Relaxed structures: amorphous Zr63Al27Hf10 oxide

A learned potential made each cell by melting and quenching, and DFT then relaxed it at 0 K.

A cell of the glass, with its volume free (Al10Hf3O65Zr22), relaxed in r2SCAN+rVV10:
100
Lattice="10.5282 0 0 0 10.5282 0 0 0 10.5282" pbc="T T T"
O 3.841 0.153 0.063
Al 9.577 2.451 0.38
Zr 8.781 6.078 0.422
Zr 5.566 6.711 0.425
O 1.389 9.665 0.353
Al 7.14 0.795 0.513
O 3.619 2.891 0.64
Zr 9.659 9.586 0.564
Zr 5.709 3.371 0.838
Zr 2.897 4.735 0.835
O 0.819 2.279 0.851
O 10.289 7.649 1.048
O 5.236 8.515 1.162
O 2.476 7.439 1.349
Zr 3.291 9.431 1.448
O 7.783 10.003 1.483
O 4.79 5.171 1.641
O 6.093 1.551 1.702
O 7.253 6.638 1.746
O 9.139 2.18 2.137
O 9.831 5.485 2.099
O 10.254 10.254 2.412
O 6.899 3.938 2.531
O 2.307 0.427 2.563
O 1.984 4.99 2.632
Zr 0.952 6.794 2.575
Zr 0.617 1.702 2.844
O 4.561 10.006 3.021
Zr 6.396 9.046 3.053
Al 6.5 5.579 3.23
Zr 7.409 2.071 3.298
O 5.655 7.212 3.51
Al 9.553 4.968 3.726
O 2.306 2.545 3.85
O 0.848 8.304 3.944
Zr 3.664 0.989 4.092
O 10.432 3.51 4.117
O 7.483 0.18 4.189
O 5.346 2.057 4.213
O 8.07 5.651 4.29
O 8.274 8.358 4.325
Zr 9.822 9.68 4.311
O 10.197 1.092 4.545
O 0.336 5.922 4.528
O 5.4 5.06 4.621
Zr 2.016 4.413 4.696
O 2.764 6.317 4.885
O 7.721 2.998 5.083
O 5.571 9.175 5.123
Zr 4.678 7.184 5.318
Al 8.217 6.982 5.441
Hf 5.633 3.446 5.743
Zr 9.64 2.634 5.915
Hf 1.118 7.42 5.883
O 3.036 0.627 5.973
O 3.571 3.46 6.018
O 6.662 7.025 6.208
O 2.973 8.378 6.236
O 0.238 9.329 6.206
Zr 6.849 10.329 6.231
O 1.031 3.965 6.491
O 9.596 7.025 6.589
O 8.66 0.828 6.655
O 0.494 1.57 6.916
O 6.071 1.584 6.902
O 4.512 6.216 7.132
Hf 2.35 2.288 7.152
O 6.318 4.391 7.383
O 7.928 9.034 7.634
Zr 3.302 9.798 7.624
O 9.257 3.639 7.669
Al 6.25 6.193 7.698
O 1.679 6.352 7.766
O 5.328 9.807 7.77
Zr 10.126 10.517 7.821
Al 8.968 7.533 8.303
O 3.736 1.429 8.404
Al 3.393 6.557 8.372
O 1.675 0.226 8.48
Zr 0.427 4.676 8.525
O 7.881 6.01 8.457
Al 5.48 1.224 8.565
Zr 7.595 3.839 8.883
O 10.324 8.79 8.937
O 1.73 3.118 8.958
O 5.796 7.434 9.021
O 3.007 8.201 9.001
Al 6.708 8.973 8.998
O 10.08 6.464 9.264
O 5.769 2.782 9.388
O 6.562 0.131 9.575
O 3.98 5.729 9.83
O 9.696 0.759 9.904
Zr 1.239 7.641 9.937
O 8.123 8.156 10.033
Zr 2.287 1.314 10.187
O 9.52 4.137 10.156
O 1.414 5.538 10.315
O 7.832 2.354 10.48
O 6.87 4.961 10.472

A cell of the glass, with its volume free (Al8Hf4O64Zr22), relaxed in r2SCAN+rVV10:
98
Lattice="10.4189 0 0 0 10.4189 0 0 0 10.4189" pbc="T T T"
O 4.252 7.534 0.027
Zr 3.325 9.432 0.127
O 2.523 5.182 0.34
O 3.761 1.282 0.57
O 1.451 10.148 0.7
O 1.336 3.13 0.842
O 6.518 1.398 1.041
O 8.836 3.416 1.028
O 4.832 4.014 1.046
Zr 0.595 8.188 1.037
Hf 6.787 3.316 1.057
Zr 6.188 7.912 1.058
O 9.483 0.809 1.158
O 7.604 9.471 1.35
O 7.973 6.748 1.571
O 4.766 9.374 1.652
Hf 0.956 1.314 1.756
Al 1.593 4.834 1.779
O 0.558 6.332 1.906
Zr 9.204 5.149 2.139
O 2.424 8.218 2.058
Zr 4.717 0.897 2.414
O 5.101 6.357 2.426
O 10.075 8.902 2.714
O 7.228 4.477 2.765
Al 4.582 4.596 2.786
Hf 8.639 0.117 2.861
O 2.705 1.192 2.891
O 5.143 2.806 3.097
O 0.316 4.193 3.131
O 2.841 4.775 3.054
Zr 3.955 8.073 3.256
O 6.283 8.211 3.325
O 6.584 0.621 3.642
O 0.213 0.991 3.641
O 8.463 2.126 3.62
Zr 6.825 6.317 3.851
O 4.296 9.957 4.051
O 8.887 6.286 4.203
Zr 6.699 2.787 4.424
Al 1.639 4.688 4.427
O 5.457 4.809 4.53
Zr 10.334 7.973 4.516
O 8.456 9.356 4.69
O 1.618 2.918 4.804
O 1.279 6.473 4.762
Zr 2.25 0.774 4.856
Zr 6.435 9.47 4.899
Zr 9.944 2.625 4.992
O 4.355 7.278 5.04
O 1.222 9.268 5.296
O 8.098 3.909 5.437
O 6.921 6.969 5.832
O 3.556 2.044 5.96
O 0.18 4.552 5.968
O 2.816 4.844 5.958
O 6.14 1.961 6.171
Zr 4.638 5.767 6.218
O 3.283 10.106 6.297
O 0.878 1.392 6.373
Zr 8.599 5.592 6.513
O 8.905 1.717 6.582
Al 1.289 5.971 6.655
O 10.267 7.273 6.816
O 5.798 9.562 6.795
Zr 2.047 3.102 7.023
O 6.452 4.733 7.223
O 2.586 7.109 7.244
Zr 4.577 0.928 7.374
Zr 2.038 9.047 7.368
Zr 7.396 2.717 7.68
Al 10.124 1.098 7.781
O 8.943 4.224 8.021
O 5.037 6.765 7.983
O 0.233 9.801 8.016
Zr 6.519 8.201 8.083
O 1.504 4.94 8.212
O 8.274 6.942 8.184
Al 9.524 8.395 8.211
O 8.142 9.526 8.299
O 3.428 2.332 8.425
O 0.788 2.335 8.6
O 3.478 9.932 8.643
O 6.269 1.279 8.672
O 4.259 4.664 8.943
Al 5.935 5.219 8.879
O 8.824 1.728 9.103
Zr 3.076 6.381 9.24
Zr 9.956 3.56 9.63
O 6.816 3.81 9.576
O 1.836 8.048 9.657
O 6.089 9.203 9.765
O 6.676 6.519 9.917
Hf 7.586 0.257 10.039
O 9.545 8.077 10.003
Al 8.477 6.638 10.07
Zr 3.366 3.227 10.243
O 9.67 5.429 10.399

A cell of the glass, with its volume free (Al10Hf3O65Zr22), relaxed in r2SCAN+rVV10:
100
Lattice="10.6066 0 0 0 10.6066 0 0 0 10.6066" pbc="T T T"
Zr 10.478 8.574 0.146
O 4.142 2.1 0.41
O 2.806 4.332 0.482
Zr 9.004 4.56 0.543
O 7.978 0.774 0.727
O 0.372 4.555 0.682
O 9.158 6.812 0.834
O 6.656 7.604 0.901
Zr 6.318 1.967 0.986
O 5.346 4.229 1.022
Al 7.242 9.606 1.004
O 10.554 10.331 0.966
O 3.009 10.144 1.202
Zr 1.627 6.092 1.283
O 3.369 7.132 1.347
O 7.674 3.409 1.461
Zr 5.179 6.281 1.462
O 5.768 10.498 1.478
O 0.918 7.934 1.865
Hf 3.676 3.431 2.164
Zr 9.464 0.602 2.313
O 8.309 9.119 2.323
O 10.148 2.457 2.424
Zr 2.757 8.849 2.636
O 9.253 5.097 2.712
Hf 8.328 7.105 2.681
O 5.109 2.117 2.818
O 6.746 5.778 2.94
Al 5.17 0.377 3.074
O 4.253 5.111 3.125
O 2.258 2.551 3.244
O 1.628 5.332 3.251
O 4.694 7.774 3.385
O 7.743 1.693 3.462
Zr 7.755 3.766 3.467
O 1.291 10.248 3.539
Zr 0.382 3.754 3.681
O 3.822 10.284 3.982
O 6.349 10.295 4.16
O 9.409 7.583 4.304
O 9.509 10.487 4.324
O 1.874 7.883 4.472
Zr 2.14 1.076 4.744
O 9.128 3.635 4.85
Zr 5.316 5.704 4.754
O 6.342 3.972 4.97
O 6.776 7.229 5.044
Zr 5.383 8.804 5.038
Zr 0.272 9.083 4.955
O 0.701 2.408 5.248
Zr 7.869 0.676 5.25
Zr 2.129 6.101 5.397
O 0.565 4.942 5.645
O 3.506 4.567 5.697
Al 8.373 7.657 5.758
O 4.223 7.03 5.994
O 7.583 9.319 6.191
O 3.321 1.645 6.348
O 6.292 1.643 6.275
O 1.256 10.396 6.278
Al 6.331 3.418 6.671
Hf 10.036 3.457 6.661
O 9.826 8.43 6.684
O 8.923 1.564 6.784
O 8.72 6.191 6.786
Al 3.361 3.319 6.925
O 4.884 9.487 6.867
O 6.036 5.327 7.123
O 1.415 6.966 7.258
O 7.928 3.646 7.558
Zr 5.052 0.66 7.657
O 4.929 3.069 7.75
Al 10.287 6.561 7.673
O 0.675 2.382 7.85
Al 7.633 5.394 7.926
Zr 5.06 7.129 7.986
Zr 8.46 9.294 8.146
Zr 1.195 0.46 8.249
O 10.469 4.838 8.233
O 6.912 0.15 8.525
O 2.754 3.961 8.474
O 6.948 7.649 8.5
O 9.707 0.182 8.737
Zr 8.265 1.783 8.827
Al 1.981 7.755 8.769
O 3.398 0.445 8.87
O 3.644 8.029 8.851
O 9.515 7.552 8.978
O 1.154 9.253 9.203
Zr 1.049 3.544 9.602
O 6.434 2.56 9.678
Zr 4.536 3.913 9.706
O 7.825 5.481 9.684
O 4.96 5.857 9.685
O 9.481 2.977 9.905
O 1.215 6.845 10.048
O 1.533 1.626 10.125
Al 7.894 7.253 10.088
O 8.273 9.041 10.271
Al 3.026 0.777 10.596

A cell of the glass, with its volume free (Al10Hf4O67Zr22), relaxed in r2SCAN+rVV10:
103
Lattice="10.6493 0 0 0 10.6493 0 0 0 10.6493" pbc="T T T"
O 6.412 2.241 0.149
O 4.479 4.241 0.165
Al 3.701 10.414 0.159
Zr 8.15 7.132 0.343
Zr 0.018 4.02 0.358
O 3.805 1.556 0.542
O 1.265 5.654 0.785
O 6.358 5.989 0.821
O 8.805 4.915 1.068
Hf 1.355 7.661 1.147
O 5.536 10.434 1.071
Zr 10.181 0.808 1.306
O 3.423 6.847 1.305
O 1.647 3.37 1.418
O 2.703 9.478 1.355
O 9.907 7.317 1.532
Hf 3.116 4.755 1.604
O 7.712 8.782 1.726
O 0.245 9.546 1.719
Zr 5.268 2.027 1.87
O 9.877 2.747 2.049
O 6.547 3.867 2.153
Al 6.075 5.794 2.584
O 8.73 0.381 2.706
O 1.32 1.108 2.653
Zr 6.093 9.467 2.836
O 3.832 3.051 2.896
O 5.571 7.557 2.857
Zr 9.321 8.776 2.924
Zr 8.53 4.118 3.027
O 4.438 5.478 3.212
Zr 1.876 9.957 3.212
Al 3.824 7.379 3.332
O 1.802 7.591 3.287
Zr 1.116 2.996 3.388
O 5.669 0.807 3.514
O 2.156 4.877 3.632
O 7.582 5.922 3.55
O 10.308 4.706 3.748
O 3.952 9.342 3.676
O 10.482 9.973 4.164
O 7.623 9.23 4.393
O 7.856 2.928 4.501
O 9.849 7.403 4.474
Hf 0.846 6.119 4.598
Zr 8.866 0.995 4.672
Zr 3.882 4.072 4.831
O 10.462 2.172 4.861
Al 5.474 0.976 5.239
O 2.217 2.78 5.19
O 3.802 7.362 5.16
O 1.992 9.791 5.299
Zr 7.847 6.87 5.424
Al 3.593 9.101 5.558
O 5.03 2.573 5.691
O 5.608 5.021 5.774
O 7.106 0.977 5.866
Zr 0.096 9.023 5.96
O 6.252 7.708 6.142
Al 0.763 2.776 6.24
O 4.898 10.267 6.178
O 1.166 7.151 6.277
Zr 6.89 3.404 6.41
O 0.42 4.532 6.413
O 3.09 5.124 6.418
O 9.377 10.611 6.36
O 8.114 5.201 6.474
O 8.858 8.161 6.745
Zr 7.423 9.655 6.706
Hf 4.648 6.465 6.891
O 8.751 2.862 7.247
O 3.355 8.834 7.366
O 0.567 1.738 7.654
Zr 1.596 5.672 7.812
O 0.575 9.351 7.915
Zr 9.285 4.784 8.135
Al 4.679 9.793 8.079
O 7.776 0.337 8.324
O 10.365 6.541 8.291
O 6.268 9.11 8.255
O 6.227 3.447 8.401
O 2.905 2.804 8.618
O 5.63 6.184 8.596
Zr 9.329 1.521 8.679
O 3.154 6.55 8.659
Al 2.213 9.074 8.786
Al 10.271 8.181 8.858
Al 1.674 1.657 9.045
O 5.068 0.532 9.104
O 0.539 4.337 9.069
O 2.383 0.098 9.424
Zr 4.663 2.534 9.415
O 8.081 5.724 9.432
O 8.879 3.298 9.737
O 8.822 8.568 9.724
O 3.939 8.91 9.725
O 1.139 8.126 9.888
Zr 6.992 10.094 10.04
Zr 4.775 6.989 10.149
O 0.362 1.845 10.259
O 6.368 8.185 10.484
O 8.781 0.496 10.557
Zr 7.068 4.17 10.572

A cell of the glass, with its volume free (Al10Hf3O65Zr22), relaxed in r2SCAN+rVV10:
100
Lattice="10.703 0 0 0 10.703 0 0 0 10.703" pbc="T T T"
O 9.429 2.217 0.242
O 1.144 2.61 0.241
O 3.664 6.625 0.189
Zr 8.908 7.859 0.155
Zr 0.193 0.79 0.308
Zr 7.499 2.524 0.252
Hf 1.713 7.207 0.324
O 8.954 10.067 0.302
O 4.698 0.986 0.625
Zr 4.447 4.826 0.833
Zr 10.293 4.16 1.048
O 0.022 8.126 1.139
O 1.796 10.464 1.132
O 5.79 3.248 1.301
O 8.275 4.075 1.408
Zr 3.799 9.885 1.352
O 5.249 8.428 1.47
O 2.711 4.555 1.688
O 7.082 1.096 1.807
O 7.985 7.914 1.999
O 2.54 8.21 2.119
Al 5.379 1.623 2.187
O 10.159 0.505 2.268
O 5.649 5.659 2.29
O 10.522 5.7 2.254
Zr 8.177 10.146 2.417
O 0.401 3.192 2.76
Zr 0.809 9.516 2.84
O 4.118 0.485 2.941
Zr 6.989 4.095 3.086
Al 1.896 4.088 3.16
Zr 6.186 7.429 3.172
Zr 9.683 7.058 3.507
O 9.628 9.068 3.487
O 6.591 9.485 3.571
O 5.582 2.598 3.676
O 7.908 5.951 3.7
Al 2.595 7.212 3.67
Zr 9.918 1.816 3.927
O 8.57 3.191 3.98
O 0.965 7.814 4.005
O 1.553 0.184 4.104
O 2.867 2.938 4.064
O 2.14 5.552 4.124
O 4.27 7.484 4.128
Al 2.993 1.156 4.152
O 8.435 0.404 4.277
O 6.186 4.647 4.945
Zr 4.618 3.389 5.308
O 6.614 7.505 5.304
O 9.37 7.03 5.54
Zr 7.106 9.964 5.498
O 3.767 1.314 5.709
O 10.636 1.583 5.797
O 0.211 4.381 5.929
Zr 7.749 5.656 5.907
O 6.525 1.031 6.111
O 3.917 5.285 6.103
Zr 1.729 5.661 6.227
Zr 4.754 7.414 6.213
O 2.598 7.582 6.276
O 5.132 9.448 6.355
O 8.087 3.664 6.705
Al 4.15 0.111 6.919
O 0.249 9.152 6.902
O 8.273 9.244 7.041
Hf 9.951 3.079 7.085
Zr 0.833 0.354 7.206
Al 9.646 7.875 7.153
O 5.202 3.371 7.251
O 6.346 5.81 7.432
O 2.585 10.091 7.418
O 0.497 6.752 7.621
Zr 6.838 2.145 7.695
Al 1.73 8.347 7.659
O 8.844 1.343 7.828
O 8.746 6.095 7.793
O 1.331 2.209 7.964
O 2.446 4.992 8.006
O 4.863 1.013 8.223
Hf 4.524 5.044 8.218
O 4.395 7.202 8.248
O 10.413 4.055 8.767
Al 10.231 5.829 8.889
Zr 8.643 10.213 8.9
Al 7.45 5.438 8.98
O 9.612 8.282 8.996
O 10.692 0.097 9.109
O 7.268 3.63 9.249
Zr 1.787 3.58 9.32
O 1.841 8.194 9.427
O 6.972 0.842 9.56
Al 5.216 0.417 9.773
O 3.832 3.847 9.78
O 7.128 8.486 9.826
O 5.896 5.722 9.939
O 4.348 9.607 10.021
Zr 5.265 7.771 10.068
O 8.875 5.886 10.204
O 0.796 5.517 10.332

A cell of the glass, with its volume free (Al8Hf4O64Zr22), relaxed in r2SCAN+rVV10:
98
Lattice="10.5999 0 0 0 10.5999 0 0 0 10.5999" pbc="T T T"
O 5.712 2.494 0.064
O 3.832 7.582 0.079
Zr 6.543 6.048 0.347
O 4.876 10.196 0.562
O 1.915 9.896 0.854
O 10.299 4.682 1.05
Al 9.467 1.075 1.136
Zr 4.172 1.427 1.061
O 8.463 6.689 1.136
O 7.732 9.379 1.154
O 0.463 1.877 1.43
Al 6.738 2.817 1.445
O 7.286 4.432 1.42
Hf 2.244 7.938 1.541
O 0.206 7.434 1.734
O 8.061 1.796 1.907
Zr 1.53 4.282 2.037
Zr 5.812 8.911 1.978
O 9.975 10.229 2.046
O 5.687 6.719 2.051
O 3.104 3.036 2.268
O 2.597 6.008 2.43
Zr 9.096 8.418 2.52
Hf 1.225 0.343 2.595
O 3.338 0.543 2.681
O 5.592 2.226 2.663
Zr 8.982 4.877 2.699
O 3.926 8.341 2.698
O 1.64 8.984 3.309
O 7.259 8.416 3.394
O 0.181 4.172 3.52
Al 4.211 2.853 3.628
O 5.628 10.19 3.629
Zr 4.355 6.505 3.726
O 8.931 6.508 3.81
O 7.757 3.767 3.922
Zr 7.593 1.602 4.035
O 9.541 1.698 4.158
O 4.711 4.437 4.191
O 1.584 0.776 4.538
O 9.791 9.125 4.48
Zr 3.732 10.299 4.592
O 6.199 6.451 4.884
O 4.015 1.761 5.01
O 4.514 8.147 5.104
Zr 0.944 8.318 5.096
O 2.644 6.574 5.238
Zr 6.468 8.754 5.192
O 7.697 0.002 5.434
Zr 0.403 2.213 5.399
O 2.197 3.688 5.386
Zr 6.48 4.523 5.404
O 6.558 2.341 5.616
Al 8.811 6.654 5.587
O 10.571 6.596 5.787
O 2.531 9.222 6.025
O 8.11 8.143 6.245
Al 9.178 9.837 6.184
O 5.235 10.226 6.242
Zr 1.389 5.273 6.385
O 8.143 5.241 6.454
Al 3.423 7.723 6.517
O 10.476 3.881 6.551
O 10.07 1 6.675
Zr 3.631 2.859 6.703
O 0.03 9.002 6.848
O 5.22 4.316 7.06
Zr 6.59 0.827 7.178
O 2.06 2.048 7.608
O 2.025 7.05 7.647
O 8.45 10.334 7.862
O 4.981 1.945 8.012
O 2.653 4.504 7.957
O 4.459 7.473 7.95
O 7.615 2.59 8.085
Zr 9.029 4.157 8.051
Al 9.716 0.931 8.494
Zr 0.875 8.602 8.557
O 6.215 10.166 8.845
Zr 5.959 3.591 8.863
O 10.578 5.235 8.855
O 2.84 9.557 8.931
O 10.168 2.609 8.989
O 0.53 10.583 9.082
Zr 1.47 3.212 9.178
O 7.596 4.959 9.33
Hf 4.727 8.909 9.347
Zr 3.13 6.094 9.386
O 9.584 8.149 9.443
Hf 7.941 9.416 9.72
Al 2.031 0.153 9.924
O 4.962 5.16 9.87
O 8.877 0.614 10.145
O 6.466 7.921 10.091
O 2.702 1.741 10.242
O 1.446 7.236 10.171
O 2.196 4.591 10.542
Zr 10.153 6.407 10.575
